Relaxed point defects in Cu2ZnSiSeS3 (P1)

Each is one defect in a periodic cell, named by the atoms that it adds and removes. Nearby atoms may have rearranged, and its site needn't be the most stable one. Unless it was free, the lattice is the bulk crystal's, which may come from another functional.

Zn in place of one S atom (Cu12S17Se6Si6Zn7, charge -4), relaxed in r2SCAN:
48
Lattice="2.6765 8.0067 5.218 -2.7045 -8.0323 5.2738 10.6628 0.033 -0.0297" pbc="T T T"
S 9.453 -1.438 0.941
Se 1.363 1.334 1.228
Se 6.679 1.461 1.284
S 4.147 -1.519 1.399
Zn 8.213 -0.134 2.372
Cu 10.526 2.749 2.505
Cu -0.07 -2.654 2.593
Zn 2.794 -0.085 2.634
Cu 5.463 -2.732 2.785
Cu 5.253 2.778 2.773
S 6.827 -1.234 3.763
S 9.439 1.239 3.815
S 11.823 4.051 3.815
S 1.244 -1.337 3.925
S -1.193 -4.086 4.019
S 4.181 1.161 3.955
S 3.996 -3.902 4.073
S 6.742 3.87 4.14
Cu 2.817 2.729 4.897
Cu 7.916 -2.746 5.066
Si 0.05 0.02 5.102
Si 5.227 -5.204 5.244
Si 10.724 5.287 5.166
Si 5.544 5.368 5.225
Cu 7.946 7.905 5.197
Si 0.065 -5.353 5.267
Si 5.348 -0.343 5.277
Cu 8.101 2.43 5.256
Cu 2.489 -2.705 5.364
S 1.334 1.39 6.054
Se 9.315 -1.188 6.377
S 6.517 -3.971 6.453
S 6.605 1.196 6.48
Se 4.116 4.01 6.498
S 1.151 -4.131 6.589
Se 9.534 3.933 6.579
Se 3.392 -1.322 7.128
Cu 7.83 -0.023 7.927
Zn 5.47 2.606 7.899
Zn 5.126 -2.722 7.961
Zn -0.057 -2.547 8.049
Cu 2.116 0.633 8.044
Zn 10.957 2.289 8.043
Zn 1.677 -1.453 9.009
S 3.979 1.4 9.229
S 8.997 1.523 9.187
S 6.704 -1.482 9.26
Cu 0.233 0.297 9.672

Zn in place of one S atom (Cu12S17Se6Si6Zn7, charge -1, atomic moments summing to 0.5 μB), relaxed in r2SCAN:
48
Lattice="2.6765 8.0067 5.218 -2.7045 -8.0323 5.2738 10.6628 0.033 -0.0297" pbc="T T T"
Se 1.36 1.246 1.138
S 9.262 -1.46 1.224
S 4.127 -1.5 1.339
Se 6.684 1.43 1.255
Cu -0.03 -2.683 2.646
Zn 2.768 -0.123 2.599
Zn 8.042 -0.049 2.599
Cu 10.695 2.722 2.56
Cu 5.227 2.806 2.65
Cu 5.338 -2.712 2.797
S 1.272 -1.32 3.949
S 4.126 1.225 3.939
S 9.486 1.277 3.855
S 11.937 4.159 3.865
S -1.197 -4.166 3.954
S 4.017 -4.058 4.04
S 6.639 -1.285 3.965
S 6.708 3.938 3.988
Cu 7.93 -2.865 5.062
Si 0.056 0.002 5.129
Cu 8.013 2.461 5.138
Cu 2.693 2.662 5.074
Si 5.306 -5.298 5.215
Si 5.379 -0.031 5.181
Si 10.69 5.299 5.191
Si 5.548 5.365 5.178
Cu 7.998 7.879 5.179
Si 0.068 -5.355 5.259
Cu 2.484 -2.819 5.261
Se 9.322 -1.291 6.301
S 1.271 1.332 6.298
S 6.614 -4.109 6.441
Se 3.994 -1.296 6.505
S 6.629 1.184 6.452
Se 4.12 4.026 6.477
Se 9.352 4 6.495
S 1.113 -4.09 6.57
Cu 2.746 0.362 7.639
Zn 5.337 -2.785 7.904
Cu 7.952 -0.05 7.869
Zn 5.394 2.563 7.876
Zn 10.734 2.557 7.868
Zn -0.457 -1.814 8.504
S 6.748 -1.453 9.223
Zn 1.715 -1.118 9.171
S 3.959 1.334 9.244
S 9.155 1.435 9.165
Cu 10.44 -0.153 10.255

Zn in place of one S atom (Cu12S17Se6Si6Zn7, charge -3, atomic moments summing to 0.6 μB), relaxed in r2SCAN:
48
Lattice="2.6765 8.0067 5.218 -2.7045 -8.0323 5.2738 10.6628 0.033 -0.0297" pbc="T T T"
S 9.475 -1.405 0.948
Se 1.339 1.314 1.173
Se 6.695 1.457 1.245
S 4.109 -1.532 1.36
Zn 8.223 -0.095 2.384
Cu 10.62 2.766 2.52
Cu -0.048 -2.626 2.602
Zn 2.781 -0.079 2.607
Cu 5.242 2.788 2.724
Cu 5.424 -2.704 2.782
S 6.824 -1.226 3.745
S 9.48 1.269 3.816
S 11.909 4.1 3.831
S 1.27 -1.324 3.945
S 4.167 1.174 3.922
S -1.195 -4.088 4.001
S 4.009 -3.942 4.069
S 6.765 3.818 4.111
Cu 7.887 -2.772 5.026
Cu 2.785 2.655 4.957
Si 0.048 0.018 5.106
Si 5.277 -5.22 5.23
Si 5.336 -0.339 5.234
Cu 8.093 2.381 5.247
Si 5.557 5.247 5.24
Si 10.744 5.32 5.152
Cu 7.951 7.891 5.19
Si 0.05 -5.311 5.309
Cu 2.524 -2.714 5.378
S 1.291 1.384 6.16
Se 9.265 -1.18 6.33
S 6.551 -3.99 6.455
S 6.588 1.183 6.474
Se 4.096 3.973 6.523
Se 9.491 3.99 6.528
S 1.117 -4.063 6.629
Se 3.449 -1.296 7.118
Zn 5.15 -2.747 7.949
Cu 7.842 0.011 7.931
Zn 5.449 2.562 7.915
Zn 10.844 2.448 7.97
Zn -0.147 -2.302 8.1
Cu 2.068 0.654 8.117
Zn 1.83 -1.494 9
S 6.72 -1.474 9.238
S 9.089 1.493 9.18
S 3.926 1.404 9.278
Cu 0.141 -0.03 9.769

Zn in place of one S atom (Cu12S17Se6Si6Zn7, charge -5, atomic moments summing to 0.5 μB), relaxed in r2SCAN:
48
Lattice="2.6765 8.0067 5.218 -2.7045 -8.0323 5.2738 10.6628 0.033 -0.0297" pbc="T T T"
Se 1.394 1.367 1.22
Se 6.642 1.464 1.332
S 4.147 -1.531 1.383
Zn 8.206 -0.15 2.373
Cu 10.518 2.737 2.49
Cu -0.044 -2.611 2.568
Zn 2.822 -0.068 2.621
Cu 5.46 -2.756 2.767
Cu 5.203 2.826 2.831
S 6.82 -1.26 3.762
S 9.445 1.22 3.799
S 11.796 4.043 3.813
S 1.279 -1.327 3.905
S -1.153 -3.981 4.037
S 4.2 1.142 3.969
S 3.984 -3.92 4.07
S 6.766 3.867 4.148
Cu 2.837 2.759 4.846
Cu 7.914 -2.723 5.113
Si 0.093 0.029 5.088
Si 0.074 -5.319 5.232
Si 5.191 -5.254 5.242
Cu 8.103 2.395 5.244
Si 10.701 5.264 5.184
Si 5.531 5.364 5.201
Cu 7.949 7.921 5.209
Si 5.357 -0.388 5.301
Cu 2.505 -2.694 5.363
S 1.368 1.393 6.001
S 12.116 6.566 6.145
S 6.503 -4 6.435
Se 9.325 -1.172 6.398
S 6.608 1.173 6.475
Se 4.115 4.002 6.491
S 1.164 -4.12 6.579
Se 9.527 3.877 6.587
Se 3.376 -1.311 7.147
Zn 5.127 -2.729 7.924
Zn 5.467 2.583 7.888
Cu 7.788 -0.056 7.952
Cu 2.085 0.662 8.047
Zn -0.055 -2.581 8.052
Zn 10.999 2.335 8.091
Zn 1.636 -1.44 9.03
S 3.982 1.388 9.217
S 8.954 1.491 9.197
S 6.677 -1.504 9.281
Cu 0.276 0.382 9.689

Zn in place of one Se atom (Cu12S18Se5Si6Zn7, charge -2), relaxed in r2SCAN:
48
Lattice="2.6765 8.0067 5.218 -2.7045 -8.0323 5.2738 10.6628 0.033 -0.0297" pbc="T T T"
Cu 5.12 0.023 0.006
Cu 0.15 0.05 0.251
S 3.794 -1.368 1.301
S 9.248 -1.255 1.276
Se 6.719 1.472 1.287
Zn 1.434 1.803 1.453
Zn 1.696 -0.456 2.051
Cu 0.012 -2.444 2.63
Cu 5.263 -2.492 2.654
Zn 7.997 -0.048 2.7
Cu 5.251 2.786 2.691
Cu 10.205 2.855 2.937
S 1.698 3.147 3.306
S -1.176 -3.902 3.907
S 4.241 1.159 3.935
S 4.19 -4.082 3.952
S 6.622 4.127 3.953
S 6.625 -1.307 4.075
S 9.345 1.211 4.128
S 1.282 -1.27 4.156
Si 10.907 5.468 4.977
Si 0.067 -5.149 5.211
Cu 2.865 -2.661 5.162
Cu 8.04 -2.725 5.227
Si 5.464 0.097 5.238
Cu 2.733 2.348 5.161
Cu 7.996 2.751 5.232
Si 5.386 5.367 5.18
Si 5.394 -5.301 5.263
Si 0.029 -0.009 5.356
S 1.493 -3.966 6.36
S 6.614 -4.034 6.527
S 6.732 1.306 6.514
Se 3.993 4.05 6.452
Se 9.408 4.238 6.469
Se 4.078 -1.161 6.567
S 1.277 1.263 6.557
Se 9.362 -1.271 6.675
Zn 0.048 -2.969 7.922
Zn 5.394 2.625 7.865
Zn 10.697 2.793 7.87
Zn 5.42 -2.569 7.98
Cu 2.539 0.049 8.034
Cu 7.969 0.148 8.075
S 3.911 1.473 9.195
S 1.339 -1.458 9.273
S 6.641 -1.201 9.341
S 9.405 1.449 9.339

Zn in place of one Se atom (Cu12S18Se5Si6Zn7, charge -4), loosely relaxed in r2SCAN:
48
Lattice="2.6765 8.0067 5.218 -2.7045 -8.0323 5.2738 10.6628 0.033 -0.0297" pbc="T T T"
Cu 10.751 0.48 0.717
S 3.836 -1.51 1.204
Se 6.678 1.445 1.255
S 9.287 -1.151 1.398
Zn 1.773 1.927 1.74
Zn 1.951 -0.368 2.112
Cu 10.21 2.385 2.488
Cu 0.003 -2.527 2.607
Cu 5.11 2.754 2.641
Cu 5.292 -2.485 2.7
Zn 7.945 -0.016 2.793
S 3.573 1.196 3.233
S 1.27 3.625 3.372
S -1.16 -3.984 3.943
S 6.6 3.967 3.933
S 4.157 -4.059 3.957
S 1.234 -1.31 4.118
S 6.573 -1.241 4.12
S 9.328 1.277 4.19
Cu 2.565 2.404 4.889
Si 5.361 5.254 5.12
Cu 7.876 7.904 5.148
Si 5.355 -5.3 5.247
Cu 7.996 -2.722 5.17
Cu 2.941 -2.531 5.162
Si 5.436 0.465 5.199
Si 11.065 5.407 5.162
Si 0.134 -5.172 5.26
Si 0.03 -0.004 5.315
Cu 7.936 2.731 5.378
S 1.546 -3.876 6.304
Se 3.95 3.943 6.382
S 6.563 -4.047 6.481
S 1.317 1.256 6.494
Se 9.46 4.212 6.535
Se 9.384 -1.275 6.626
Se 4.152 -1.104 6.588
S 6.907 1.27 6.783
Zn 0.132 -2.933 7.857
Zn 5.419 2.599 7.851
Zn 10.729 2.71 7.898
Zn 5.383 -2.628 7.971
Cu 2.562 0.015 8.01
Cu 8.107 0.04 8.231
S 3.941 1.44 9.208
S 1.375 -1.507 9.265
S 6.769 -1.4 9.363
S 9.45 1.444 9.437

Zn in place of one Se atom (Cu12S18Se5Si6Zn7, charge -1, atomic moments summing to 0.5 μB), relaxed in r2SCAN:
48
Lattice="2.6765 8.0067 5.218 -2.7045 -8.0323 5.2738 10.6628 0.033 -0.0297" pbc="T T T"
Cu 0.137 -0.148 0.131
S 9.261 -1.38 1.238
S 3.882 -1.351 1.256
Se 6.743 1.457 1.28
Zn 1.192 1.701 1.305
Zn 1.713 -0.503 1.981
Cu 0.05 -2.513 2.659
Cu 5.237 -2.503 2.681
Zn 8.047 -0.035 2.675
Cu 5.251 2.739 2.721
Cu 10.48 2.833 2.859
S -1.171 -3.94 3.929
S 4.093 1.232 3.936
S 6.659 4.081 3.938
S 4.196 -4.067 4.002
S 6.585 -1.232 4.015
S 9.414 1.251 4.049
S 11.938 4.115 4
S 1.31 -1.283 4.131
Cu 7.989 -2.688 5.148
Cu 2.664 2.547 5.133
Cu 2.771 -2.736 5.231
Si 5.372 0.13 5.199
Cu 7.967 2.636 5.188
Si 5.463 5.372 5.161
Si 10.709 5.4 5.224
Si 5.43 -5.305 5.274
Si 0.017 -5.23 5.265
Si 0.057 0.008 5.295
S 1.388 -4.029 6.473
S 6.683 -4.049 6.5
Se 4.081 -1.202 6.55
S 1.312 1.269 6.506
S 6.687 1.273 6.503
Se 4.084 4.085 6.467
Se 9.349 4.107 6.531
Se 9.358 -1.242 6.58
Zn 0.083 -2.793 7.904
Zn 5.422 -2.673 7.907
Zn 5.435 2.641 7.893
Zn 10.774 2.693 7.917
Cu 2.629 0.105 7.977
Cu 8.003 0.133 8.026
S 1.461 -1.433 9.209
S 3.961 1.48 9.215
S 6.757 -1.351 9.283
S 9.411 1.398 9.345
Cu 5.214 -0.033 10.441

Zn in place of one Se atom (Cu12S18Se5Si6Zn7, charge -3, atomic moments summing to 0.5 μB), loosely relaxed in r2SCAN:
48
Lattice="2.6765 8.0067 5.218 -2.7045 -8.0323 5.2738 10.6628 0.033 -0.0297" pbc="T T T"
Cu 0.113 0.08 0.349
S 3.88 -1.444 1.269
S 9.249 -1.243 1.315
Se 6.718 1.46 1.279
Zn 1.352 1.816 1.441
Zn 1.905 -0.338 2.059
Cu 0.041 -2.423 2.639
Cu 5.314 -2.555 2.665
Zn 8.012 -0.026 2.728
Cu 5.251 2.775 2.688
Cu 10.163 2.767 2.77
S 1.611 3.184 3.316
S 4.15 -4.072 3.949
S -1.129 -3.905 3.918
S 4.221 1.164 3.927
S 6.625 4.106 3.945
S 6.617 -1.296 4.08
S 1.297 -1.244 4.14
S 9.35 1.226 4.149
Si 10.977 5.458 4.99
Cu 2.694 2.373 5.126
Si 5.371 -5.295 5.241
Cu 8.049 -2.737 5.212
Cu 2.829 -2.645 5.168
Si 5.438 0.104 5.233
Cu 8.007 2.76 5.238
Si 5.394 5.349 5.178
Cu 7.828 8 5.193
Si 0.062 -5.198 5.288
Si 0.041 -0.005 5.352
S 1.491 -3.958 6.39
Se 3.984 4.05 6.445
S 6.554 -3.991 6.488
S 6.709 1.315 6.496
Se 9.461 4.21 6.462
Se 4.056 -1.142 6.576
S 1.283 1.266 6.561
Se 9.376 -1.272 6.671
Zn 5.365 2.618 7.862
Zn 10.725 2.794 7.924
Zn 0.044 -2.978 7.957
Zn 5.401 -2.574 7.975
Cu 7.932 0.145 8.034
Cu 2.512 0.064 8.065
S 3.914 1.461 9.212
S 1.336 -1.457 9.304
S 6.67 -1.238 9.318
S 9.348 1.453 9.3

Zn in place of one Si atom (Cu12S18Se6Si5Zn7, charge -2), relaxed in r2SCAN:
48
Lattice="2.6765 8.0067 5.218 -2.7045 -8.0323 5.2738 10.6628 0.033 -0.0297" pbc="T T T"
S 3.959 -1.383 1.249
S 9.276 -1.376 1.163
Se 1.29 1.368 1.33
Se 6.698 1.431 1.252
Zn 2.636 -0.017 2.646
Zn 8.055 -0.039 2.61
Cu -0.114 -2.58 2.686
Cu 5.245 -2.597 2.683
Cu 10.589 2.747 2.681
Cu 5.296 2.759 2.726
S -1.341 -3.991 3.925
S 11.925 4.099 3.946
S 4.083 -4.076 3.973
S 1.236 -1.304 4.017
S 6.566 -1.242 3.956
S 4.097 1.283 3.979
S 9.411 1.266 3.98
S 6.615 4.119 3.994
Cu 7.888 -2.733 5.123
Cu 7.944 2.61 5.131
Zn 0.034 -5.306 5.236
Si 5.346 -5.305 5.216
Cu 2.6 -2.772 5.194
Si 0.021 -0.01 5.237
Si 5.364 0.048 5.194
Cu 2.614 2.596 5.181
Si 5.383 5.408 5.212
Si 10.712 5.383 5.165
S 6.634 1.265 6.421
Se 9.336 4.093 6.449
S 6.597 -4.085 6.475
Se 4.027 -1.274 6.468
Se 9.33 -1.27 6.515
S 1.271 1.23 6.469
Se 4.04 4.095 6.51
S 1.373 -4.032 6.591
Zn 0.097 -2.758 7.907
Zn 5.352 -2.719 7.88
Cu 2.595 0.037 7.906
Cu 7.908 0.084 7.906
Zn 5.35 2.551 7.895
Zn 10.726 2.687 7.874
S 3.984 1.294 9.145
S 6.753 -1.407 9.204
S 9.229 1.42 9.192
S 1.416 -1.383 9.259
Cu 5.267 -0.105 10.378
Cu 10.592 -0.031 10.42

Zn in place of one Si atom (Cu12S18Se6Si5Zn7, charge -1, atomic moments summing to 0.9 μB), relaxed in r2SCAN:
48
Lattice="2.6765 8.0067 5.218 -2.7045 -8.0323 5.2738 10.6628 0.033 -0.0297" pbc="T T T"
S 3.968 -1.383 1.235
S 9.268 -1.386 1.168
Se 6.69 1.429 1.244
Se 1.289 1.37 1.326
Zn 2.645 -0.032 2.633
Zn 8.043 -0.048 2.616
Cu -0.119 -2.576 2.685
Cu 5.246 -2.589 2.677
Cu 10.589 2.739 2.683
Cu 5.314 2.759 2.718
S -1.338 -3.986 3.927
S 11.928 4.089 3.943
S 4.08 -4.067 3.973
S 1.239 -1.301 4.011
S 6.564 -1.25 3.963
S 4.096 1.282 3.965
S 9.407 1.261 3.975
S 6.615 4.117 3.986
Cu 7.891 -2.738 5.124
Cu 7.946 2.614 5.127
Zn 0.04 -5.306 5.238
Si 5.345 -5.294 5.217
Cu 2.588 -2.767 5.202
Si 0.02 -0.011 5.241
Si 5.365 0.053 5.192
Cu 2.615 2.588 5.177
Si 5.382 5.4 5.216
Si 10.707 5.365 5.163
S 6.639 1.265 6.421
S 6.593 -4.083 6.483
Se 4.022 -1.272 6.464
Se 9.326 -1.275 6.515
S 1.276 1.228 6.475
Se 4.034 4.091 6.509
Se 9.33 4.086 6.456
S 1.377 -4.025 6.599
Zn 0.088 -2.751 7.916
Zn 5.353 -2.707 7.882
Cu 2.604 0.029 7.913
Cu 7.915 0.085 7.909
Zn 5.361 2.56 7.888
Zn 10.725 2.683 7.874
S 3.985 1.3 9.142
S 6.758 -1.405 9.209
S 9.23 1.423 9.2
S 1.414 -1.375 9.27
Cu 5.268 -0.087 10.37
Cu 10.579 -0.025 10.432

Si in place of one S atom (Cu12S17Se6Si7Zn6, charge -2), relaxed in r2SCAN:
48
Lattice="2.6765 8.0067 5.218 -2.7045 -8.0323 5.2738 10.6628 0.033 -0.0297" pbc="T T T"
S 9.276 -1.411 1.23
Se 6.689 1.436 1.246
S 4.008 -1.445 1.289
Se 1.362 1.447 1.308
Zn 2.741 -0.062 2.613
Zn 8.037 -0.048 2.608
Cu 10.524 2.783 2.647
Cu -0.061 -2.657 2.682
Cu 5.289 -2.626 2.718
Cu 5.267 2.776 2.682
S 9.41 1.275 3.937
S 11.861 4.088 3.926
S -1.244 -4.126 3.99
S 4.058 -4.031 4.008
S 1.237 -1.274 3.966
S 6.6 -1.258 3.963
S 4.116 1.263 3.971
S 6.617 4.046 4.01
Cu 7.939 -2.752 5.136
Cu 2.648 2.647 5.123
Si 5.321 5.49 5.119
Si 0.038 -5.359 5.233
Si 5.321 -5.284 5.214
Cu 2.563 -2.73 5.2
Si 0.013 0.001 5.208
Si 5.382 0.012 5.207
Cu 7.955 2.582 5.154
Si 10.711 5.37 5.187
Cu 7.943 7.912 5.169
S 1.283 1.285 6.366
S 1.245 -4.119 6.464
S 6.57 -4.046 6.455
Se 9.344 -1.285 6.456
Se 3.99 -1.23 6.519
S 6.638 1.232 6.473
Se 4.057 4.051 6.494
Se 9.368 4.058 6.505
Zn 5.285 -2.73 7.931
Cu 7.945 0.027 7.917
Cu 2.594 0.16 7.876
Zn 5.378 2.628 7.873
Zn 10.727 2.559 7.871
Zn 0.13 -2.733 8.027
S 6.736 -1.411 9.235
Si 1.36 -1.199 9.152
S 3.954 1.385 9.219
S 9.209 1.415 9.234
Cu 10.553 -0.049 10.416

Si in place of one Se atom (Cu12S18Se5Si7Zn6, charge -2), relaxed in r2SCAN:
48
Lattice="2.6765 8.0067 5.218 -2.7045 -8.0323 5.2738 10.6628 0.033 -0.0297" pbc="T T T"
S 3.982 -1.439 1.222
S 9.305 -1.351 1.173
Se 6.705 1.426 1.234
Si 1.201 1.389 1.281
Zn 2.628 0.102 2.488
Zn 8.089 -0.012 2.628
Cu 10.653 2.721 2.613
Cu 5.272 -2.601 2.69
Cu -0.067 -2.548 2.691
Cu 5.253 2.75 2.664
S 11.896 4.093 3.943
S -1.203 -4.036 3.972
S 4.076 -4.05 3.983
S 1.272 -1.257 4.013
S 6.597 -1.242 3.969
S 4.124 1.261 3.976
S 9.42 1.307 4.002
S 6.604 4.069 3.955
Cu 7.948 -2.751 5.134
Cu 2.617 2.584 5.148
Si 5.35 -5.291 5.208
Cu 2.601 -2.735 5.188
Si 0.043 0.008 5.224
Si 5.378 0.053 5.203
Cu 7.943 2.62 5.17
Si 5.4 5.382 5.187
Si 10.731 5.4 5.191
Si -0.104 -5.421 5.351
S 1.3 -4.107 6.448
S 6.585 -4.059 6.458
Se 9.352 -1.263 6.511
Se 4.016 -1.242 6.509
S 1.287 1.246 6.477
S 6.628 1.262 6.465
Se 4.032 4.087 6.485
Se 9.382 4.083 6.492
Zn 0.055 -2.829 7.883
Zn 5.349 -2.722 7.882
Cu 7.899 0.053 7.917
Zn 5.353 2.603 7.896
Zn 10.754 2.658 7.924
Cu 2.569 0.063 7.964
S 1.404 -1.462 9.21
S 6.734 -1.404 9.226
S 3.907 1.408 9.208
S 9.199 1.429 9.169
Cu 5.22 -0.076 10.382
Cu -0.001 -0.031 10.445

Si in place of one Se atom (Cu12S18Se5Si7Zn6, charge -1, atomic moments summing to 0.6 μB), relaxed in r2SCAN:
48
Lattice="2.6765 8.0067 5.218 -2.7045 -8.0323 5.2738 10.6628 0.033 -0.0297" pbc="T T T"
S 3.994 -1.436 1.238
S 9.286 -1.399 1.166
Se 6.701 1.431 1.241
Si 1.262 1.387 1.283
Zn 2.674 0.076 2.524
Zn 8.062 -0.04 2.612
Cu 10.575 2.704 2.588
Cu -0.051 -2.55 2.686
Cu 5.278 -2.615 2.702
Cu 5.26 2.756 2.672
S 11.902 4.061 3.907
S 4.068 -4.056 3.984
S -1.201 -4.029 3.966
S 1.28 -1.266 4.007
S 6.593 -1.255 3.979
S 4.131 1.265 3.979
S 9.412 1.273 3.983
S 6.593 4.088 3.96
Cu 7.962 -2.747 5.139
Cu 2.623 2.579 5.144
Si 5.337 -5.294 5.207
Cu 2.595 -2.745 5.191
Si 0.051 -0.003 5.22
Si 5.377 0.044 5.21
Cu 7.94 2.607 5.153
Si 5.402 5.391 5.209
Si 10.71 5.365 5.16
Si -0.053 -5.368 5.306
S 6.58 -4.055 6.444
S 1.287 -4.087 6.485
Se 9.361 -1.259 6.515
Se 4.008 -1.248 6.511
S 1.29 1.244 6.465
S 6.627 1.262 6.466
Se 4.028 4.084 6.482
Se 9.369 4.072 6.475
Zn 0.066 -2.764 7.921
Zn 5.343 -2.716 7.886
Cu 7.913 0.063 7.916
Zn 5.349 2.606 7.887
Zn 10.761 2.668 7.891
Cu 2.573 0.069 7.952
S 6.741 -1.407 9.215
S 3.907 1.403 9.222
S 9.216 1.445 9.167
S 1.403 -1.387 9.276
Cu 5.236 -0.084 10.393
Cu 10.58 0.026 10.44

Si in place of one Cu atom (Cu11S18Se6Si7Zn6, charge +3), loosely relaxed in r2SCAN:
48
Lattice="2.6765 8.0067 5.218 -2.7045 -8.0323 5.2738 10.6628 0.033 -0.0297" pbc="T T T"
S 3.947 -1.473 1.203
S 9.272 -1.382 1.197
Se 1.333 1.409 1.273
Se 6.682 1.401 1.285
Zn 2.628 -0.13 2.565
Si 5.324 2.695 2.607
Cu -0.095 -2.575 2.706
Cu 5.229 -2.619 2.691
Zn 8.117 -0.139 2.745
Cu 10.584 2.774 2.667
S 9.458 1.28 3.948
S 4.131 1.368 3.89
S 6.534 4.015 3.861
S 11.884 4.113 3.942
S -1.204 -4.078 4.033
S 4.033 -4.041 4.002
S 1.268 -1.303 4.028
S 6.561 -1.299 3.972
Cu 2.587 2.613 5.117
Cu 7.974 2.614 5.089
Cu 7.907 7.914 5.137
Si -0.013 -5.423 5.198
Si 5.376 -5.213 5.17
Cu 2.607 -2.747 5.236
Cu 7.953 -2.743 5.165
Si 0.054 0.023 5.242
Si 5.474 0.03 5.235
Si 5.253 5.397 5.236
Si 10.675 5.391 5.192
S 6.671 1.298 6.439
S 6.619 -4.073 6.469
Se 3.999 -1.175 6.478
Se 9.343 -1.248 6.492
S 1.312 1.267 6.461
Se 3.968 4.05 6.5
Se 9.318 4.08 6.477
S 1.328 -4.129 6.592
Zn 5.422 -2.629 7.785
Cu 2.576 0.1 7.942
Cu 7.905 0.066 7.917
Zn 5.382 2.618 7.857
Zn 10.71 2.644 7.865
Zn -0.044 -2.656 8.008
S 1.408 -1.365 9.233
S 6.71 -1.374 9.234
S 3.944 1.376 9.223
S 9.197 1.419 9.221
Cu 10.553 -0.053 10.39

Si in place of one Cu atom (Cu11S18Se6Si7Zn6, charge +2, atomic moments summing to 0.6 μB), loosely relaxed in r2SCAN:
48
Lattice="2.6765 8.0067 5.218 -2.7045 -8.0323 5.2738 10.6628 0.033 -0.0297" pbc="T T T"
S 3.956 -1.428 1.225
S 9.278 -1.363 1.203
Se 1.342 1.421 1.247
Se 6.632 1.48 1.339
Zn 2.634 -0.104 2.579
Cu -0.096 -2.598 2.676
Cu 5.236 -2.606 2.69
Zn 8.07 -0.091 2.71
Si 5.216 2.849 2.722
Cu 10.594 2.773 2.66
S 9.454 1.28 3.941
S -1.267 -4.082 3.959
S 4.052 -4.055 3.976
S 1.241 -1.296 3.989
S 6.573 -1.304 3.979
S 4.1 1.222 3.965
S 6.719 4.092 4.009
S 11.902 4.102 3.952
Si -0.039 -5.376 5.141
Cu 2.615 2.58 5.122
Si 5.352 -5.224 5.208
Cu 2.614 -2.729 5.169
Cu 7.954 -2.747 5.156
Si 0.043 0.012 5.226
Si 5.426 -0.023 5.249
Cu 8.013 2.564 5.162
Si 5.345 5.39 5.218
Si 10.7 5.399 5.196
S 1.218 -4.07 6.388
S 6.64 1.256 6.45
S 6.62 -4.064 6.474
Se 4.002 -1.258 6.518
Se 9.336 -1.245 6.49
S 1.294 1.25 6.457
Se 4.008 4.062 6.474
Se 9.34 4.095 6.488
Zn -0.027 -2.715 7.943
Zn 5.45 -2.641 7.86
Cu 2.562 0.068 7.924
Cu 7.919 0.077 7.924
Zn 5.371 2.609 7.852
Zn 10.677 2.617 7.851
S 1.421 -1.423 9.214
S 3.916 1.373 9.193
S 9.193 1.419 9.247
S 6.742 -1.344 9.263
Cu 5.214 -0.072 10.432
Cu 10.588 -0.071 10.379

Si in place of one Zn atom (Cu12S18Se6Si7Zn5, charge +2), loosely relaxed in r2SCAN:
48
Lattice="2.6765 8.0067 5.218 -2.7045 -8.0323 5.2738 10.6628 0.033 -0.0297" pbc="T T T"
S 3.938 -1.429 1.17
S 9.308 -1.353 1.207
Se 6.665 1.437 1.248
Se 1.351 1.348 1.256
Zn 8.029 -0.002 2.64
Cu 10.643 2.737 2.649
Cu -0.088 -2.594 2.695
Cu 5.239 -2.592 2.683
Zn 2.74 -0.099 2.652
Cu 5.25 2.765 2.676
S 12.002 4.165 3.849
S -1.261 -4.04 4.017
S 4.059 -4.045 4.004
S 1.261 -1.306 4.005
S 6.591 -1.266 3.986
S 4.11 1.249 3.955
S 9.454 1.288 3.984
S 6.602 4.053 3.952
Cu 2.645 2.601 5.103
Si -0.066 -5.341 5.227
Si 5.332 -5.296 5.232
Cu 2.606 -2.752 5.233
Cu 7.896 -2.745 5.186
Si 0.116 0.05 5.198
Si 5.374 0.029 5.217
Cu 7.959 2.603 5.159
Si 5.393 5.28 5.207
Si 10.695 5.482 5.196
Se 9.377 4.115 6.444
S 6.6 -4.098 6.497
Se 4.01 -1.246 6.538
S 1.309 1.3 6.456
S 6.637 1.256 6.459
Se 3.997 4.055 6.503
S 1.206 -4.029 6.583
Se 9.387 -1.285 6.56
Si 0.006 -2.725 7.897
Zn 5.353 -2.727 7.889
Cu 2.551 0.086 7.928
Cu 7.9 0.079 7.936
Zn 5.382 2.603 7.89
Zn 10.695 2.672 7.869
S 1.327 -1.481 9.131
S 6.73 -1.378 9.206
S 9.223 1.441 9.19
S 3.881 1.407 9.255
Cu 10.563 -0.067 10.329
Cu 5.247 -0.078 10.406

Si in place of one Zn atom (Cu12S18Se6Si7Zn5, charge +1, atomic moments summing to 0.6 μB), loosely relaxed in r2SCAN:
48
Lattice="2.6765 8.0067 5.218 -2.7045 -8.0323 5.2738 10.6628 0.033 -0.0297" pbc="T T T"
S 3.965 -1.395 1.226
S 9.27 -1.376 1.212
Se 1.37 1.427 1.263
Se 6.678 1.443 1.263
Zn 2.726 -0.034 2.646
Zn 8.031 -0.021 2.644
Cu -0.097 -2.601 2.686
Cu 5.244 -2.57 2.722
Cu 10.58 2.741 2.676
Cu 5.214 2.795 2.651
S 6.563 4.095 3.947
S -1.267 -4.075 3.974
S 4.084 -4.077 3.973
S 1.243 -1.272 3.968
S 6.603 -1.266 4.008
S 4.108 1.286 3.974
S 9.424 1.27 4.007
S 11.86 4.138 3.954
Cu 2.628 -2.726 5.126
Cu 2.607 2.634 5.12
Cu 7.92 2.625 5.141
Si -0.005 -5.349 5.161
Si 5.337 -5.307 5.227
Cu 7.951 -2.744 5.202
Si 0.077 0.012 5.228
Si 5.375 0.036 5.212
Si 5.393 5.38 5.213
Si 10.64 5.438 5.218
S 1.295 -4.101 6.358
S 6.601 -4.095 6.48
Se 4.007 -1.268 6.497
S 6.649 1.239 6.459
S 1.296 1.274 6.454
Se 4.016 4.089 6.486
Se 9.311 4.104 6.492
Se 9.444 -1.345 6.603
Zn 5.35 -2.729 7.887
Cu 7.93 0.032 7.916
Cu 2.568 0.056 7.887
Zn 5.381 2.608 7.855
Zn 10.673 2.637 7.853
Si 0.148 -2.848 7.998
S 6.706 -1.379 9.218
S 3.899 1.369 9.183
S 9.22 1.409 9.203
S 1.401 -1.334 9.255
Cu 5.246 -0.061 10.413
Cu 10.559 -0.033 10.411
